Relaxed surfaces of Cu2ZnSiTe4 (I-4)

Miller indices refer to the conventional cell with roughly a = 6.0 Å, c = 11.8 Å. A slab's termination, or an adsorbate's site, needn't be the most stable one. Unless it was free, the lattice is the bulk crystal's, which may come from another functional.

A (101) slab (6 Cu, 3 Si, 12 Te and 3 Zn atoms), relaxed in r2SCAN+rVV10 with the first 10 atoms held:
24
Lattice="5.9547 0 0 -2.9773 6.6131 0 0 0 29.5624" pbc="T T F"
Te 1.446 5.895 11.798
Cu 2.977 3.932 12.447
Te 1.514 1.938 13.157
Cu 0 6.568 13.776
Te -1.446 4.578 14.411
Si 0 2.592 15.106
Te 4.44 0.636 15.739
Zn 2.977 5.228 16.435
Te 1.446 3.214 17.115
Cu 2.977 1.251 17.764
Te 0.976 4.513 7.534
Cu 2.976 5.695 8.234
Cu 2.644 3.132 8.775
Te 1.626 0.715 9.063
Si 0.027 5.291 9.769
Te -1.506 3.346 10.449
Zn 0.023 1.279 11.119
Te -1.459 5.854 18.455
Cu 0.076 3.939 19.179
Te 4.571 1.896 19.641
Si 2.984 6.487 20.444
Zn 2.572 2.345 21.186
Te 1.431 4.648 21.204
Te 1.3 0.526 22.435

A (100) slab (8 Cu, 4 Si, 16 Te and 4 Zn atoms), relaxed in r2SCAN+rVV10:
32
Lattice="5.9547 0 0 0 11.8098 0 0 0 26.2205" pbc="T T F"
Te 1.801 1.543 6.963
Te 4.22 10.242 6.952
Si 3.02 11.755 8.442
Cu 5.686 9.482 8.748
Zn 0.23 2.233 8.754
Cu 3.029 5.841 9.667
Te 4.744 7.48 10.04
Te 1.212 4.349 10.128
Te 1.534 10.453 10.101
Te 4.303 1.39 10.182
Cu 2.891 3.035 11.55
Zn 3.032 8.869 11.532
Cu 5.951 0.036 11.601
Si 5.929 5.931 11.717
Te 1.474 1.511 13.093
Te 4.374 4.436 13.079
Te 1.504 7.416 13.128
Te 4.558 10.341 13.141
Si 3.003 0.026 14.503
Cu 2.981 5.941 14.619
Zn 5.9 2.964 14.689
Cu 0.087 8.94 14.671
Te 4.629 7.295 16.038
Te 1.444 4.548 16.119
Te 1.765 10.253 16.093
Te 4.188 1.575 16.18
Cu 5.903 11.746 16.554
Cu 3.246 3.577 17.473
Zn 2.747 8.138 17.467
Si 5.912 5.85 17.778
Te 4.712 4.337 19.269
Te 1.176 7.448 19.257

A (101) slab (12 Cu, 6 Si, 24 Te and 6 Zn atoms), relaxed in r2SCAN+rVV10 with the first 22 atoms held:
48
Lattice="7.2524 0 0 -2.3632 10.8595 0 0 0 30.2111" pbc="T T F"
Te -0.026 1.691 11.798
Te 2.419 7.121 11.798
Cu 4.808 1.101 12.447
Cu 0 6.53 12.447
Te 3.59 3.253 13.157
Te -1.218 8.683 13.157
Cu 1.182 2.733 13.776
Cu 3.626 8.163 13.776
Te -0.04 4.869 14.411
Te 2.405 10.298 14.411
Si 4.808 4.366 15.106
Si 0 9.796 15.106
Te 1.202 1.12 15.739
Te 3.646 6.549 15.739
Zn 5.989 0.569 16.435
Zn 1.182 5.998 16.435
Te 4.782 2.792 17.115
Te -0.026 8.222 17.115
Cu 2.363 2.201 17.764
Cu 4.808 7.631 17.764
Te 1.146 4.354 18.474
Te 3.59 9.784 18.474
Te 1.38 7.902 7.648
Te 6.061 2.386 7.713
Cu 5.507 0.089 8.657
Te 2.32 3.836 8.947
Cu -0.631 7.211 8.89
Cu 3.898 1.908 8.991
Te 4.862 9.102 9.005
Si -0.006 3.234 9.742
Si 2.44 8.66 9.71
Te 6.066 5.401 10.481
Te 1.233 10.815 10.552
Zn 3.535 4.883 11.004
Zn -1.312 10.301 11.035
Cu 1.215 9.187 19.135
Cu 6.008 3.75 19.154
Te 2.336 0.5 19.675
Te 4.711 5.918 19.662
Si 7.151 0.157 20.372
Si 2.329 5.363 20.459
Te 1.036 7.499 21.06
Zn 3.543 2.129 21.227
Te 6.109 2.277 21.244
Zn -1.587 7.513 21.363
Cu 2.852 8.715 22.064
Te 2.431 4.026 22.528
Te 5.003 9.666 22.583

A (110) slab (6 Cu, 3 Si, 12 Te and 3 Zn atoms), relaxed in r2SCAN+rVV10 with the first 8 atoms held:
24
Lattice="7.2524 0 0 -2.3632 6.8566 0 0 0 24.8472" pbc="T T F"
Te 2.47 5.981 11.341
Cu 0 0 11.389
Te 0.04 2.572 11.437
Si 2.445 3.428 11.389
Zn 3.626 0 13.494
Te 3.662 2.62 13.482
Cu -1.182 3.428 13.494
Te -1.202 5.969 13.507
Te 2.438 5.855 6.792
Te -0.222 2.485 7.056
Cu 1.942 3.584 7.754
Si 6.514 0.241 8.13
Cu 4.167 0.077 9.038
Te 3.682 2.619 9.31
Zn -1.096 3.618 9.281
Te -1 6.215 9.257
Te 0.082 2.571 15.537
Si 7.243 0.021 15.596
Te 2.496 5.938 15.617
Cu 2.594 3.311 15.765
Cu 3.317 0.406 17.054
Zn 5.548 3.549 17.131
Te -1.226 6.097 17.672
Te 3.423 2.655 18.076

A (102) slab (10 Cu, 5 Si, 20 Te and 5 Zn atoms), relaxed in r2SCAN+rVV10 with the first 8 atoms held:
40
Lattice="5.9547 0 0 0 16.7722 0 0 0 22.7158" pbc="T T F"
Te 1.463 12.603 11.332
Te 1.532 16.762 11.323
Cu 2.977 2.079 11.352
Te 1.514 4.156 11.393
Cu 2.977 6.272 11.352
Te 1.446 8.34 11.359
Zn 2.977 10.465 11.352
Si 2.977 14.658 11.352
Te 1.277 12.565 6.729
Te 1.486 4.138 7.006
Te 1.39 0.053 7.055
Te 1.241 8.408 7.101
Cu 2.467 6.322 7.723
Cu 2.427 10.579 7.744
Zn 2.495 14.494 7.708
Si 2.596 2.061 7.766
Cu 0.269 12.49 9.058
Zn 0.022 4.288 9.232
Si 5.916 8.43 9.224
Te 4.503 10.546 9.214
Te 4.514 2.036 9.315
Te 4.42 6.348 9.252
Te 4.52 14.535 9.3
Cu 5.95 16.655 9.272
Te 4.452 2.025 13.425
Si 5.891 4.102 13.43
Te 4.568 6.303 13.362
Te 4.5 10.447 13.512
Cu 0.016 12.635 13.454
Te 4.408 14.673 13.47
Cu 0.112 8.383 13.553
Zn 0.214 16.718 13.661
Zn 2.54 6.218 14.897
Cu 2.493 1.96 15.002
Si 2.472 10.502 14.954
Cu 2.417 14.643 15.006
Te 1.242 4.113 15.584
Te 1.319 12.504 15.714
Te 1.438 8.404 15.782
Te 1.366 16.704 15.926

A (110) slab (12 Cu, 6 Si, 24 Te and 6 Zn atoms), relaxed in r2SCAN+rVV10:
48
Lattice="8.4212 0 0 0 11.8098 0 0 0 26.9887" pbc="T T F"
Te 5.916 1.508 6.808
Te 1.707 1.618 7.048
Cu 3.846 0.534 7.873
Si 7.936 0.971 8.129
Te 8.289 10.323 8.859
Cu 6.53 2.596 9.137
Te 4.569 4.337 9.082
Zn 2.428 2.979 9.25
Te 0.08 4.346 9.297
Te 3.943 10.329 9.419
Zn 6.255 9.257 9.935
Cu 1.703 9.508 10.382
Cu 4.236 5.609 11.222
Te 2.092 7.177 11.28
Cu 0.127 11.457 11.254
Te 6.364 1.217 11.353
Te 2.08 1.389 11.403
Si 8.387 5.736 11.385
Te 6.277 7.204 11.457
Si 4.156 11.746 11.514
Te 4.128 4.317 13.427
Cu 2.056 2.829 13.501
Zn 6.25 2.753 13.494
Te 8.385 4.281 13.507
Zn 2.171 8.658 13.494
Cu 6.365 8.734 13.487
Te 0.036 10.186 13.482
Te 4.293 10.222 13.562
Te 2.144 1.299 15.531
Si 4.265 5.842 15.474
Te 2.057 7.122 15.635
Te 6.342 7.294 15.585
Si 0.034 11.641 15.604
Te 6.33 1.272 15.709
Cu 8.295 5.552 15.735
Cu 4.185 11.514 15.766
Cu 6.719 3.603 16.606
Zn 2.166 3.352 17.054
Te 4.478 4.424 17.569
Zn 5.993 8.884 17.738
Te 8.342 10.251 17.692
Cu 1.892 8.501 17.852
Te 3.852 10.242 17.906
Te 0.132 4.419 18.13
Si 0.485 6.876 18.86
Cu 4.575 6.439 19.116
Te 6.715 7.522 19.94
Te 2.505 7.413 20.181
